Relaxed structures: Fm-3m CaO(100) on P212121 Rb2S5(001)

4 cells of CaO(100) on 1 of Rb2S5(001), with [01-1] along [100]; the film is strained by +0.6% and −3.2% in the plane and +0.9% along its normal. The learned potential PET-MAD placed the film on the substrate, for up to three pairs of terminations. DFT then relaxed up to 6 Å on each side of the interface, with the rest of the substrate held and the rest of the film rigid, and the same atoms of each slab alone.

The interface (32 Ca, 32 O, 12 Rb and 30 S atoms), relaxed in r2SCAN+rVV10:
106
Lattice="6.5602 0 0 0 6.8191 0 0 0 57.6" pbc="T T F"
S 6.136 2.663 6.921
S 2.946 1.645 7.496
Rb 2.837 5.051 7.478
S 4.925 1.186 7.718
S 6.139 4.337 8.193
S 0.661 3.999 9.897
Rb 0.779 0.574 10.061
Rb 4.062 2.841 10.58
S 3.905 6.255 10.783
S 2.83 5.952 12.504
S 1.687 2.273 12.956
S 6.284 1.705 13.05
Rb 6.059 5.131 13.179
S 2.916 0.791 13.75
S 3.644 4.201 15.658
Rb 0.501 1.721 16.229
S 0.276 5.114 16.358
S 4.873 5.682 16.452
S 3.73 2.542 16.904
S 2.676 2.857 18.628
Rb 2.497 6.267 18.823
Rb 5.777 3.961 19.331
S 5.956 0.553 19.526
S 0.45 0.868 21.25
S 1.593 4.546 21.702
S 3.556 5.114 21.796
Rb 3.781 1.688 21.925
S 0.364 6.028 22.496
S 6.196 2.618 24.404
Rb 2.779 5.098 24.975
S 3.004 1.705 25.104
S 4.967 1.137 25.198
S 6.11 4.277 25.65
S 0.602 3.951 27.385
Rb 0.776 0.566 27.593
Rb 4.073 2.824 28.095
S 3.958 6.229 28.107
S 2.893 5.924 29.832
S 1.713 2.266 30.474
Rb 6.109 5.148 30.719
S 6.311 1.753 30.775
S 3.034 0.772 31.08
Ca 2.776 3.231 33.805
Ca 6.068 3.19 33.826
O 1.116 4.947 33.784
O 4.452 4.946 33.782
O 4.407 1.537 33.919
Ca 2.776 6.645 33.861
Ca 6.069 6.697 33.88
O 1.163 1.534 33.955
Ca 1.153 1.54 36.244
Ca 4.417 1.54 36.237
O 6.064 3.243 36.214
O 2.787 3.258 36.205
Ca 1.141 4.938 36.215
Ca 4.429 4.938 36.212
O 2.787 6.63 36.224
O 6.064 6.645 36.216
O 1.145 1.534 38.628
O 4.425 1.534 38.628
Ca 2.785 3.239 38.628
Ca 6.066 3.239 38.628
O 1.145 4.944 38.628
O 4.425 4.944 38.628
Ca 2.785 6.648 38.628
Ca 6.066 6.648 38.628
Ca 1.145 1.534 41.045
Ca 4.425 1.534 41.045
O 2.785 3.239 41.045
O 6.066 3.239 41.045
Ca 1.145 4.944 41.045
Ca 4.425 4.944 41.045
O 2.785 6.648 41.045
O 6.066 6.648 41.045
O 1.145 1.534 43.462
O 4.425 1.534 43.462
Ca 2.785 3.239 43.462
Ca 6.066 3.239 43.462
O 1.145 4.944 43.462
O 4.425 4.944 43.462
Ca 2.785 6.648 43.462
Ca 6.066 6.648 43.462
Ca 1.145 1.534 45.878
Ca 4.425 1.534 45.878
O 2.785 3.239 45.878
O 6.066 3.239 45.878
Ca 1.145 4.944 45.878
Ca 4.425 4.944 45.878
O 2.785 6.648 45.878
O 6.066 6.648 45.878
O 1.145 1.534 48.27
O 4.425 1.534 48.27
Ca 2.786 3.238 48.283
Ca 6.066 3.238 48.283
O 1.145 4.943 48.27
O 4.425 4.943 48.27
Ca 2.786 6.647 48.283
Ca 6.066 6.647 48.283
O 2.785 3.236 50.631
O 6.065 3.236 50.631
O 2.785 6.645 50.631
O 6.065 6.645 50.631
Ca 1.147 1.531 50.667
Ca 4.427 1.531 50.667
Ca 1.147 4.941 50.667
Ca 4.427 4.941 50.667

The strained slab of Fm-3m CaO(100) alone (32 Ca and 32 O atoms), relaxed in r2SCAN+rVV10:
64
Lattice="6.5602 0 0 0 6.8191 0 0 0 30.24" pbc="T T F"
O 1.169 1.535 6.74
O 4.449 1.535 6.74
Ca 2.81 3.24 6.716
Ca 6.09 3.24 6.716
O 1.169 4.945 6.74
O 4.449 4.945 6.74
Ca 2.81 6.65 6.716
Ca 6.09 6.65 6.716
Ca 1.169 1.536 9.094
Ca 4.45 1.536 9.094
O 2.809 3.241 9.084
O 6.09 3.241 9.084
Ca 1.169 4.945 9.094
Ca 4.45 4.945 9.094
O 2.809 6.65 9.084
O 6.09 6.65 9.084
O 1.169 1.537 11.495
O 4.449 1.537 11.495
Ca 2.809 3.241 11.495
Ca 6.09 3.241 11.495
O 1.169 4.946 11.495
O 4.449 4.946 11.495
Ca 2.809 6.651 11.495
Ca 6.09 6.651 11.495
Ca 1.169 1.537 13.912
Ca 4.449 1.537 13.912
O 2.809 3.241 13.912
O 6.09 3.241 13.912
Ca 1.169 4.946 13.912
Ca 4.449 4.946 13.912
O 2.809 6.651 13.912
O 6.09 6.651 13.912
O 1.169 1.537 16.329
O 4.449 1.537 16.329
Ca 2.809 3.241 16.329
Ca 6.09 3.241 16.329
O 1.169 4.946 16.329
O 4.449 4.946 16.329
Ca 2.809 6.651 16.329
Ca 6.09 6.651 16.329
Ca 1.169 1.537 18.745
Ca 4.449 1.537 18.745
O 2.809 3.241 18.745
O 6.09 3.241 18.745
Ca 1.169 4.946 18.745
Ca 4.449 4.946 18.745
O 2.809 6.651 18.745
O 6.09 6.651 18.745
O 1.169 1.536 21.137
O 4.449 1.536 21.137
Ca 2.811 3.24 21.15
Ca 6.091 3.24 21.15
O 1.169 4.946 21.137
O 4.449 4.946 21.137
Ca 2.811 6.65 21.15
Ca 6.091 6.65 21.15
Ca 1.171 1.533 23.534
Ca 4.451 1.533 23.534
O 2.809 3.238 23.498
O 6.089 3.238 23.498
Ca 1.171 4.943 23.534
Ca 4.451 4.943 23.534
O 2.809 6.648 23.498
O 6.089 6.648 23.498
